Relaxed structures: TiMoN

In TiMoN, a fraction x of the Mo atoms was replaced by Nb. Every composition used one cell of 12 atoms with 4 of these sites, and the atoms and the lattice relaxed.

TiMoN (P4/nmm), relaxed in r2SCAN (our DFT code):
{"group": "P4/nmm", "origin": 2, "cell": {"a": 3.059, "c": 7.572}, "sites": [["Mo", "2c", 0.25, 0.25, 0.4075], ["N", "2c", 0.25, 0.25, 0.1303], ["Ti", "2c", 0.25, 0.25, 0.8604]]}

TiMoN (P4/nmm), relaxed in BEEF-vdW (VASP):
{"group": "P4/nmm", "origin": 2, "cell": {"a": 3.072, "c": 7.633}, "sites": [["Mo", "2c", 0.25, 0.25, 0.4063], ["N", "2c", 0.25, 0.25, 0.1307], ["Ti", "2c", 0.25, 0.25, 0.8613]]}

TiMoN (P4/nmm), relaxed in r2SCAN+D3(BJ) (our DFT code):
{"group": "P4/nmm", "origin": 2, "cell": {"a": 3.044, "c": 7.545}, "sites": [["Mo", "2c", 0.25, 0.25, 0.4074], ["N", "2c", 0.25, 0.25, 0.13], ["Ti", "2c", 0.25, 0.25, 0.8598]]}

TiMoN (P4/nmm), relaxed in HSE06 (our DFT code):
{"group": "P4/nmm", "origin": 2, "cell": {"a": 3.041, "c": 7.532}, "sites": [["Mo", "2c", 0.25, 0.25, 0.592], ["N", "2c", 0.25, 0.25, 0.8704], ["Ti", "2c", 0.25, 0.25, 0.1393]]}

TiMoN (P4/nmm), relaxed in HSEsol (our DFT code):
{"group": "P4/nmm", "origin": 2, "cell": {"a": 3.022, "c": 7.49}, "sites": [["Mo", "2c", 0.25, 0.25, 0.5923], ["N", "2c", 0.25, 0.25, 0.8703], ["Ti", "2c", 0.25, 0.25, 0.139]]}

Ti4NbMo3N4 (I4mm), relaxed in PBEsol (our DFT code):
{"group": "I4mm", "cell": {"a": 4.331, "c": 15.135}, "sites": [["Mo", "2a", 0, 0, 0.5459], ["Mo", "4b", 0, 0.5, 0.4513], ["N", "2a", 0, 0, 0.1847], ["N", "2a", 0, 0, 0.6832], ["N", "4b", 0, 0.5, 0.3162], ["Nb", "2a", 0, 0, 0.0469], ["Ti", "2a", 0, 0, 0.3175], ["Ti", "2a", 0, 0, 0.8182], ["Ti", "4b", 0, 0.5, 0.1843]]}

Ti4NbMo3N4 (I4mm), relaxed in BEEF-vdW (VASP):
{"group": "I4mm", "cell": {"a": 4.388, "c": 15.278}, "sites": [["Mo", "2a", 0, 0, 0.5454], ["Mo", "4b", 0, 0.5, 0.4516], ["N", "2a", 0, 0, 0.1846], ["N", "2a", 0, 0, 0.6835], ["N", "4b", 0, 0.5, 0.3159], ["Nb", "2a", 0, 0, 0.047], ["Ti", "2a", 0, 0, 0.3179], ["Ti", "2a", 0, 0, 0.819], ["Ti", "4b", 0, 0.5, 0.1837]]}

Ti4NbMo3N4 (I4mm), relaxed in HSEsol (our DFT code):
{"group": "I4mm", "cell": {"a": 4.326, "c": 14.964}, "sites": [["Mo", "2a", 0, 0, 0.544], ["Mo", "4b", 0, 0.5, 0.4522], ["N", "2a", 0, 0, 0.1843], ["N", "2a", 0, 0, 0.6841], ["N", "4b", 0, 0.5, 0.3157], ["Nb", "2a", 0, 0, 0.0462], ["Ti", "2a", 0, 0, 0.3176], ["Ti", "2a", 0, 0, 0.8197], ["Ti", "4b", 0, 0.5, 0.1842]]}

Ti2NbMoN2 (P4mm), relaxed in r2SCAN (our DFT code):
{"group": "P4mm", "cell": {"a": 3.117, "c": 7.62}, "sites": [["Mo", "1a", 0, 0, 0.3998], ["N", "1a", 0, 0, 0.1318], ["N", "1b", 0.5, 0.5, 0.8678], ["Nb", "1b", 0.5, 0.5, 0.5899], ["Ti", "1a", 0, 0, 0.8731], ["Ti", "1b", 0.5, 0.5, 0.1376]]}

Ti2NbMoN2 (P4mm), relaxed in PBEsol (our DFT code):
{"group": "P4mm", "cell": {"a": 3.08, "c": 7.628}, "sites": [["Mo", "1a", 0, 0, 0.398], ["N", "1a", 0, 0, 0.1327], ["N", "1b", 0.5, 0.5, 0.8678], ["Nb", "1b", 0.5, 0.5, 0.5924], ["Ti", "1a", 0, 0, 0.874], ["Ti", "1b", 0.5, 0.5, 0.1352]]}

Ti2NbMoN2 (P4mm), relaxed in BEEF-vdW (VASP):
{"group": "P4mm", "cell": {"a": 3.126, "c": 7.681}, "sites": [["Mo", "1a", 0, 0, 0.399], ["N", "1a", 0, 0, 0.1323], ["N", "1b", 0.5, 0.5, 0.8675], ["Nb", "1b", 0.5, 0.5, 0.5919], ["Ti", "1a", 0, 0, 0.8728], ["Ti", "1b", 0.5, 0.5, 0.1366]]}

Ti2NbMoN2 (P4mm), relaxed in r2SCAN+D3(BJ) (our DFT code):
{"group": "P4mm", "cell": {"a": 3.1, "c": 7.594}, "sites": [["Mo", "1a", 0, 0, 0.3998], ["N", "1a", 0, 0, 0.1316], ["N", "1b", 0.5, 0.5, 0.868], ["Nb", "1b", 0.5, 0.5, 0.5902], ["Ti", "1a", 0, 0, 0.8726], ["Ti", "1b", 0.5, 0.5, 0.1379]]}

Ti2NbMoN2 (P4mm), relaxed in HSE06 (our DFT code):
{"group": "P4mm", "cell": {"a": 3.108, "c": 7.558}, "sites": [["Mo", "1a", 0, 0, 0.3999], ["N", "1a", 0, 0, 0.1317], ["N", "1b", 0.5, 0.5, 0.8673], ["Nb", "1b", 0.5, 0.5, 0.589], ["Ti", "1a", 0, 0, 0.8745], ["Ti", "1b", 0.5, 0.5, 0.1376]]}

Ti2NbMoN2 (P4mm), relaxed in HSEsol (our DFT code):
{"group": "P4mm", "cell": {"a": 3.083, "c": 7.528}, "sites": [["Mo", "1a", 0, 0, 0.3996], ["N", "1a", 0, 0, 0.1318], ["N", "1b", 0.5, 0.5, 0.8675], ["Nb", "1b", 0.5, 0.5, 0.5894], ["Ti", "1a", 0, 0, 0.8745], ["Ti", "1b", 0.5, 0.5, 0.1372]]}

Ti4Nb3MoN4 (I4mm), relaxed in PBEsol (our DFT code):
{"group": "I4mm", "cell": {"a": 4.359, "c": 15.486}, "sites": [["Mo", "2a", 0, 0, 0.4482], ["N", "2a", 0, 0, 0.3169], ["N", "2a", 0, 0, 0.8152], ["N", "4b", 0, 0.5, 0.184], ["Nb", "2a", 0, 0, 0.9478], ["Nb", "4b", 0, 0.5, 0.0495], ["Ti", "2a", 0, 0, 0.1876], ["Ti", "2a", 0, 0, 0.6875], ["Ti", "4b", 0, 0.5, 0.3149]]}

Ti4Nb3MoN4 (I4mm), relaxed in BEEF-vdW (VASP):
{"group": "I4mm", "cell": {"a": 4.425, "c": 15.581}, "sites": [["Mo", "2a", 0, 0, 0.4489], ["N", "2a", 0, 0, 0.3168], ["N", "2a", 0, 0, 0.8152], ["N", "4b", 0, 0.5, 0.1839], ["Nb", "2a", 0, 0, 0.948], ["Nb", "4b", 0, 0.5, 0.0492], ["Ti", "2a", 0, 0, 0.187], ["Ti", "2a", 0, 0, 0.6869], ["Ti", "4b", 0, 0.5, 0.3155]]}

Ti4Nb3MoN4 (I4mm), relaxed in HSEsol (our DFT code):
{"group": "I4mm", "cell": {"a": 4.369, "c": 15.251}, "sites": [["Mo", "2a", 0, 0, 0.4492], ["N", "2a", 0, 0, 0.3166], ["N", "2a", 0, 0, 0.8152], ["N", "4b", 0, 0.5, 0.1839], ["Nb", "2a", 0, 0, 0.9487], ["Nb", "4b", 0, 0.5, 0.0482], ["Ti", "2a", 0, 0, 0.1875], ["Ti", "2a", 0, 0, 0.6874], ["Ti", "4b", 0, 0.5, 0.3156]]}

TiNbN (P4/nmm), relaxed in BEEF-vdW (VASP):
{"group": "P4/nmm", "origin": 2, "cell": {"a": 2.966, "c": 8.8}, "sites": [["N", "2c", 0.25, 0.25, 0.1264], ["Nb", "2c", 0.25, 0.25, 0.3702], ["Ti", "2c", 0.25, 0.25, 0.8866]]}

TiNbN (P4/nmm), relaxed in r2SCAN+D3(BJ) (our DFT code):
{"group": "P4/nmm", "origin": 2, "cell": {"a": 2.936, "c": 8.757}, "sites": [["N", "2c", 0.25, 0.25, 0.1246], ["Nb", "2c", 0.25, 0.25, 0.3695], ["Ti", "2c", 0.25, 0.25, 0.886]]}

TiNbN (P4/nmm), relaxed in HSEsol (our DFT code):
{"group": "P4/nmm", "origin": 2, "cell": {"a": 2.913, "c": 8.722}, "sites": [["N", "2c", 0.25, 0.25, 0.125], ["Nb", "2c", 0.25, 0.25, 0.3682], ["Ti", "2c", 0.25, 0.25, 0.8878]]}
